Relaxed surfaces of Cs16NaLi7Ta8O32 (P1)

Miller indices refer to the conventional cell with roughly a = 12.1 Å, b = 6.0 Å, c = 17.2 Å, alpha = 90.0°, beta = 90.0°, gamma = 90.0°. A slab's termination, or an adsorbate's site, needn't be the most stable one. Unless it was free, the lattice is the bulk crystal's, which may come from another functional.

A (10-1) slab (32 Cs, 14 Li, 2 Na, 64 O and 16 Ta atoms), relaxed in r2SCAN with the first 68 atoms held:
128
Lattice="6.0382 0 0 0.0642 21.0776 0 0 0 36.3553" pbc="T T F"
Cs 0.134 9.799 13.088
Cs 2.65 4.557 13.179
Cs 3.46 14.842 13.243
Cs 6.046 19.965 13.291
O 3.292 8.294 13.887
O 5.835 3.425 14.013
O 5.762 12.784 13.983
O 3.237 18.106 13.982
Cs 5.653 6.363 14.259
Cs 2.968 0.906 14.445
Cs 3.152 11.393 14.577
Cs 0.472 16.569 14.56
Ta 2.773 7.998 15.645
O 5.731 0.9 15.703
Ta 6.034 2.735 15.724
Ta 0.09 13.142 15.767
Ta 3.328 18.404 15.81
O 1.024 8.584 15.863
O 1.824 13.778 15.94
O 2.879 6.182 16.006
O 1.718 3.077 16.32
O 5.078 18.801 16.298
O 2.197 19.795 16.303
O 4.955 14.44 16.379
O 2.779 16.857 16.678
O 3.902 8.952 16.775
O 5.925 11.579 16.751
Li 0.3 20.337 16.81
O 4.836 3.563 16.872
Li 3.034 4.426 16.992
Li 3.113 14.905 16.991
Li 5.789 9.606 17.052
Cs 6.05 6.222 17.986
Cs 3.342 1.008 18.143
Cs 0.14 16.564 18.212
Cs 2.59 11.345 18.279
O 0.169 20.905 18.753
O 2.681 4.845 18.92
O 2.871 14.59 18.949
O 0.308 9.205 18.961
Cs 0.38 2.826 19.396
Cs 3.155 18.505 19.381
Cs 3.056 7.893 19.453
Cs 5.565 13.049 19.486
Ta 0.075 20.376 20.53
Ta 3.303 4.528 20.64
O 0.482 18.568 20.644
O 4.98 5.301 20.826
Ta 0.051 9.621 20.756
Ta 2.692 14.832 20.779
O 3.43 2.7 20.925
O 4.352 10.217 21.016
O 1.228 10.97 21.231
O 0.896 14.997 21.202
O 4.403 20.654 21.197
O 3.582 16.361 21.353
O 1.205 0.286 21.551
O 3.393 13.356 21.655
O 0.372 8.125 21.807
Na 5.749 16.799 21.847
Li 3.06 0.981 21.857
O 2.113 5.29 21.851
Li 0.301 6.153 22.045
Li 3.037 11.402 21.971
Cs 0.102 2.815 23.042
Cs 2.682 18.65 23.132
Cs 3.427 7.857 23.196
Cs 6.013 12.981 23.244
Cs 5.678 1.39 8.727
Cs 0.09 10.768 8.692
Cs 2.98 8.164 8.825
O 2.658 0.714 8.988
O 6.044 7.431 8.98
O 2.994 11.405 8.954
O 0.419 16.515 9.049
Cs 2.614 18.587 9.014
Cs 2.955 4.228 9.37
Cs 2.648 14.647 9.435
O 0.067 4.522 10.056
Ta 5.913 6.344 10.474
Ta 2.592 0.779 10.843
Ta 3.221 11.343 10.797
Ta 5.926 16.628 10.813
O 4.124 17.097 10.989
O 4.219 6.559 11.207
O 4.992 11.756 11.158
O 0.828 1.081 11.296
O 2.829 9.606 11.289
O 3.592 2.256 11.394
O 0.122 14.985 11.647
O 1.039 17.832 11.637
O 3.218 20.269 11.604
O 1.171 6.821 11.712
O 2.092 12.522 11.677
Na 5.689 2.894 11.844
Li 2.893 7.842 12.069
Li 0.231 13.079 12.063
Li 2.95 18.312 12.113
O 3.194 0.984 23.918
O 5.769 6.051 23.986
O 3.225 10.886 24.014
O 5.667 17.564 23.972
Cs 5.762 20.501 24.148
Cs 0.39 9.576 24.36
Cs 3.116 15.048 24.813
Ta 2.858 1.056 25.731
Ta 0.102 17.058 25.685
Ta 0.062 6.3 25.767
Ta 3.171 11.421 25.788
O 5.965 15.207 25.802
O 1.879 17.544 25.881
O 1.127 1.668 26.047
O 1.725 7.099 25.993
O 1.787 12.627 25.979
O 4.827 12.14 26.226
O 4.848 7.514 26.441
Li 0.151 13.443 26.357
O 3.084 20.421 26.419
Li 5.823 2.863 26.481
Li 3.126 8.148 26.541
O 4.138 2.09 26.595
Li 3.272 18.563 26.564
O 6.048 4.688 26.696
O 5.056 18.038 26.831
O 2.833 9.946 26.874
Cs 3.024 4.678 27.38
Cs 5.868 20.618 27.862
Cs 6.006 9.933 27.961

A (012) slab (48 Cs, 21 Li, 3 Na, 96 O and 24 Ta atoms), relaxed in r2SCAN with the first 73 atoms held:
192
Lattice="12.1596 0 0 -0.0201 21.0783 0 0 0 31.1863" pbc="T T F"
Cs 0.193 1.034 13.111
Cs 5.883 11.328 13.132
Cs 11.947 11.483 13.111
Cs 6.175 0.914 13.209
Cs 2.918 16.453 13.301
Cs 3.103 5.97 13.426
O 8.85 10.321 13.523
O 9.52 0.119 13.585
O 0.406 14.485 13.737
O 5.898 3.902 13.811
O 12.121 4.888 13.785
O 6.238 15.399 13.79
Cs 9.238 3.018 13.946
Cs 8.816 13.373 13.943
O 3.48 9.077 14.002
O 2.731 19.548 13.995
Cs 0.02 7.925 14.333
Cs 12.11 18.48 14.257
Cs 6.178 7.826 14.362
Cs 5.989 18.41 14.377
Cs 2.891 12.879 14.551
Cs 3.182 2.442 14.677
O 8.834 18.67 15.091
Ta 9.003 9.812 15.302
Ta 9.244 20.474 15.271
O 9.377 7.992 15.406
Ta 5.847 14.917 15.54
Ta 12.098 14.891 15.485
Ta 0.086 4.411 15.575
Ta 6.14 4.385 15.584
O 1.336 10.431 15.639
O 10.301 15.351 15.558
O 11.856 2.609 15.746
Ta 2.924 9.475 15.732
O 6.112 13.089 15.716
Ta 3.124 20.061 15.739
O 4.724 21.004 15.734
O 7.843 5.083 15.831
O 4.088 15.347 15.95
O 4.886 5.676 16.038
O 7.905 0.318 16.132
O 10.341 10.796 16.127
O 0.976 16.304 16.109
O 1.805 4.732 16.197
O 7.393 10.144 16.164
O 10.807 20.647 16.254
O 1.818 0.097 16.405
O 0.225 13.393 16.537
Na 8.98 16.899 16.496
O 5.911 2.881 16.646
O 11.015 5.388 16.569
Li 9.223 6.34 16.551
O 4.207 10.491 16.605
O 2.628 7.906 16.68
O 6.978 15.839 16.688
Li 0.05 0.932 16.78
Li 6.121 0.891 16.825
Li -0.002 11.417 16.758
Li 5.959 11.414 16.806
O 3.29 18.561 16.824
Li 3.133 5.981 16.991
Li 2.823 16.567 16.963
Cs 8.962 13.348 17.633
Cs 9.221 2.967 17.652
Cs 5.867 7.859 18.075
Cs 11.931 8.014 18.053
Cs 0.157 18.643 18.054
Cs 2.902 12.985 18.243
Cs 6.139 18.523 18.151
Cs 3.087 2.502 18.368
O 8.834 6.852 18.465
O 9.484 17.728 18.527
O 12.105 1.419 18.728
Cs 9.806 16.705 8.55
O 8.813 3.94 8.736
Cs 9.673 6.674 8.666
O 8.882 13.835 8.695
Cs 6.031 14.65 8.727
Cs 2.869 19.965 8.666
Cs 5.97 4.526 8.77
O 5.585 18.787 8.784
O 5.831 7.497 8.886
O 0.321 8.542 8.931
Cs 3.379 9.329 8.92
Cs 7.13 10.83 8.914
Cs 11.885 11.493 8.923
O 0.416 18.099 8.866
Cs 6.427 0.533 9.062
O 3.218 1.836 9.064
Cs 12.037 1.234 9.256
O 4.533 12.056 9.302
Cs 2.291 5.496 9.391
Cs 2.493 16.069 9.516
O 1.812 13.273 9.766
O 9.207 1.111 9.853
Ta 8.969 2.911 10.266
Ta 9.066 13.43 10.488
Ta 6.351 7.779 10.642
Ta 3.345 12.663 10.6
Ta 5.647 18.364 10.578
Ta -0.011 18.459 10.623
O 11.919 6.203 10.744
Ta 0.245 8 10.695
O 8.055 8.554 10.683
O 9.527 11.638 10.689
O 10.324 18.718 10.737
Ta 3.081 2.397 10.822
O 6.139 16.588 10.842
O 1.38 3.13 11.09
O 4.269 3.795 11.098
O 7.364 3.048 11.173
O 3.924 18.652 11.208
O 0.934 19.963 11.181
O 10.378 3.484 11.335
O 7.412 13.711 11.27
O 10.315 14.551 11.297
O 1.96 8.118 11.386
O 5.125 8.931 11.413
O 6.846 19.508 11.439
Na 9.006 20.431 11.401
O 6.427 6.166 11.547
O 4.134 14.088 11.51
Li 9.349 9.854 11.611
O 0.416 16.938 11.627
Li 12.019 4.41 11.727
O 11.168 8.987 11.675
O 2.915 11.29 11.78
Li 5.915 14.932 11.924
O 3.345 0.968 11.978
Li 6.006 4.258 11.963
Li 11.915 15.193 12.059
Li 2.826 20.043 12.126
Li 3.295 9.379 12.153
Cs 8.76 16.905 12.505
Cs 9.319 6.422 12.595
O 6.224 0.38 18.801
Cs 8.853 9.941 18.843
O 0.164 11.102 18.778
O 6.445 11.999 18.824
Cs 9.21 20.642 18.801
O 2.735 16.05 18.866
O 2.997 5.474 18.962
Cs 0.046 4.538 19.133
Cs 12.106 14.933 19.062
Cs 6.019 15.047 19.691
Cs 2.926 9.459 19.929
O 9.164 15.141 20.095
Ta 9.216 16.996 20.215
Ta 9.048 6.444 20.256
Ta 0.024 1.078 20.546
O 9.283 4.612 20.519
Ta 5.908 11.543 20.543
Ta 6.238 0.792 20.589
Ta 12.052 11.384 20.585
Ta 2.948 16.614 20.608
Ta 2.993 5.93 20.741
O 6.087 9.7 20.702
O 10.511 7.413 20.846
O 4.145 12.108 20.768
O 4.488 17.634 20.815
O 7.612 17.643 20.834
O 10.248 11.722 20.872
O 11.897 20.35 20.909
O 7.822 1.678 21.013
O 4.766 1.816 21.061
Li 9.263 2.836 21.069
O 1.347 6.72 21.096
O 4.435 7.036 21.074
O 0.936 12.848 21.122
O 1.467 17.605 21.148
O 1.642 1.677 21.216
O 7.587 7.046 21.226
Li 5.984 7.961 21.268
Na 8.891 13.353 21.336
Li 6.055 18.45 21.345
Li 12.063 18.549 21.258
O 10.891 2.068 21.428
Li 0.027 7.996 21.396
O 10.566 17.506 21.387
Li 3.198 2.602 21.535
O 0.343 9.818 21.45
Li 2.793 13.224 21.46
O 6.194 20.289 21.568
O 2.957 15.093 21.656
O 3.076 4.4 21.798
Cs 6.223 4.412 21.839
O 7.051 12.322 21.754
Cs 3.093 20.182 21.821
Cs 8.789 9.702 22.508
Cs 9.109 20.263 22.5
Cs 0.282 4.256 22.803
Cs 0.25 15.305 22.771

A (100) slab (16 Cs, 7 Li, 1 Na, 32 O and 8 Ta atoms), relaxed in r2SCAN with the first 28 atoms held:
64
Lattice="6.0382 0 0 0.0321 17.2534 0 0 0 28.9835" pbc="T T F"
O 1.228 13.226 12.645
Cs 6.05 7.477 12.733
Cs 2.968 1.091 12.908
Ta 6.034 3.323 12.897
O 4.352 12.488 12.903
Li 3.034 5.436 12.958
Cs 3.056 9.688 12.968
Ta 0.051 11.851 13.035
Li 3.037 14.006 13
Cs 6.013 16.031 13.129
O 1.718 3.947 13.187
O 4.836 4.662 13.357
O 5.731 1.812 13.939
O 2.681 6.89 14.291
O 0.372 11.235 14.757
O 3.205 14.91 14.766
O 4.98 8.363 15.584
O 2.132 0.376 15.688
Li 0.236 1.111 15.789
Cs 0.38 5.516 15.844
Cs 3.342 3.308 15.87
Ta 3.303 7.624 15.878
Cs 3.427 11.818 16.045
Li 0.301 9.762 16.089
Cs 0.44 13.988 16.126
Ta 3.296 16.209 16.088
O 5.046 16.814 16.257
O 2.113 8.945 16.427
Cs 0.171 7.035 7.728
Cs 5.688 15.144 8.166
O 3.179 6.386 8.385
O 2.712 14.693 8.774
O 3.751 0.209 9.438
O 1.804 8.81 9.565
Ta 3.165 7.564 9.805
O 4.815 8.415 9.915
Na 5.653 1.066 10.012
Ta 2.72 16.063 10.031
Cs 2.934 3.814 10.115
Li 0.246 9.442 10.284
Cs 2.819 12.206 10.269
O 0.971 16.638 10.261
O 5.824 2.926 11.096
O 2.879 6.558 11.329
O 3.361 15.424 11.645
O 0.327 10.479 11.804
O 0.184 2.616 17.091
O 3.418 6.295 17.167
O 5.761 10.752 17.658
O 2.779 15.413 17.691
Li 3.071 5.155 18.555
Cs 0.272 8.029 18.728
Li 3.14 13.888 18.689
Ta 0.075 3.309 18.805
O 1.738 12.69 18.853
Cs 0.224 16.575 18.864
O 4.419 4.023 19.04
O 1.369 4.626 19.027
Ta 0.083 11.867 19.078
O 4.766 13.145 19.191
O 0.316 1.982 20.077
O 0.141 10.805 20.588
Cs 3.027 2.608 20.97
Cs 3.136 11.361 21.103

A (101) slab (32 Cs, 14 Li, 2 Na, 64 O and 16 Ta atoms), relaxed in r2SCAN with the first 71 atoms held:
128
Lattice="6.0382 0 0 0.0001 21.1376 0 0 0 36.54" pbc="T T F"
O 3.43 7.584 12.543
O 5.893 13.665 12.703
O 3.361 18.88 12.679
Cs 0.102 9.616 13.147
Cs 3.342 4.396 13.201
Cs 2.558 15.025 13.437
Cs 5.981 20.251 13.566
Li 0.236 2.552 14.4
O 0.104 4.573 14.518
Li 3.06 7.884 14.476
Li 3.005 18.52 14.625
O 2.132 1.893 14.74
Li 5.757 13.284 14.663
O 3.26 9.863 14.833
O 1.196 17.678 14.783
O 1.205 7.363 15.028
O 0.992 11.821 15.225
O 3.87 12.803 15.185
O 4.32 17.223 15.42
Ta 0.011 6.068 15.614
O 4.338 6.79 15.577
O 3.173 20.276 15.55
O 5.014 1.553 15.674
Ta 2.741 11.419 15.703
O 0.276 14.948 15.682
Ta 3.264 0.961 15.884
Ta 0.019 16.778 15.894
Cs 5.621 9.564 16.777
Cs 3.091 4.357 16.989
Cs 3.023 14.969 17.083
Cs 0.408 20.304 17.192
O 0.418 5.568 17.355
O 2.847 11.148 17.535
O 2.715 1.257 17.633
O 0.34 17.265 17.657
Cs 2.618 7.939 18.115
Cs 6.017 13.026 18.163
Cs 0.076 2.604 18.425
Cs 3.395 18.482 18.375
Na 5.685 6.106 19.425
O 5.803 8.343 19.461
Li 3.002 11.486 19.521
Li 3.049 0.896 19.576
Li 0.269 16.825 19.593
O 3.518 5.493 19.672
O 4.891 0.163 19.809
O 2.649 13.442 19.774
O 4.948 15.391 19.986
O 4.804 11.082 20.293
O 2.081 16.352 20.34
O 1.76 20.665 20.284
O 2.806 2.634 20.532
O 1.685 10.399 20.565
O 5.698 18.487 20.563
Ta 6.002 9.723 20.687
Ta 3.271 14.956 20.651
Ta 0.026 20.288 20.825
Ta 2.628 4.439 20.919
O 0.832 4.893 20.906
Cs 0.348 13.212 21.836
Cs 2.936 7.903 21.979
Cs 3.087 18.579 22.072
Cs 5.501 2.621 22.164
O 5.699 9.086 22.408
O 3.398 14.609 22.468
O 3.329 4.767 22.604
O 5.861 20.689 22.628
Cs 3.31 11.421 23.126
Cs 0.07 16.641 23.072
Cs 2.526 0.912 23.362
Cs 5.949 6.138 23.491
Cs 2.956 1.208 8.441
Cs 3.345 11.628 8.744
Cs 0.046 6.069 9.174
O 5.986 1.056 9.389
Na 5.628 20.045 9.647
O 2.902 6.35 9.848
O 3.463 19.716 9.777
Li 3.001 4.509 9.999
O 4.794 14.217 9.955
O 4.581 3.591 10.107
O 4.87 8.598 10.11
Li 0.234 9.76 10.128
Li 3.087 15.02 10.066
O 1.571 3.384 10.248
O 1.982 9.276 10.444
O 1.799 13.661 10.386
Ta 6.009 2.498 10.552
O 5.739 11.489 10.584
O 2.824 16.749 10.683
Ta 3.262 7.936 10.753
Ta 0.045 13.293 10.892
Ta 2.645 18.573 11
O 0.86 19.041 11.075
Cs 5.567 16.723 12.052
Cs 2.929 0.857 12.154
O 5.866 1.924 12.313
Cs 3.145 11.54 12.286
Li 0.152 9.465 24.278
Li 3.058 14.963 24.312
Li 2.941 4.416 24.481
Li 5.728 20.295 24.498
O 1.938 8.661 24.661
O 0.098 11.468 24.659
O 3.265 16.9 24.705
O 1.158 3.67 24.92
O 1.279 14.307 24.896
O 4.251 3.059 25.049
O 3.864 19.804 25.034
O 4.38 13.901 25.261
O 0.234 0.817 25.414
O 0.959 18.77 25.37
O 4.894 8.419 25.521
Ta 6.033 13.118 25.512
Ta 2.785 18.428 25.649
Ta 5.91 2.604 25.73
O 3.083 6.019 25.682
Ta 3.136 7.877 25.848
Cs 5.703 16.521 26.803
Cs 0.174 6.131 27.171
O 0.223 12.952 27.346
O 3.206 18.122 27.423
O 5.887 2.99 27.545
Cs 0.247 9.992 27.53
Cs 2.937 3.609 27.599
O 2.604 8.266 27.568
Cs 2.91 13.991 27.637
Cs 5.464 20.339 27.588
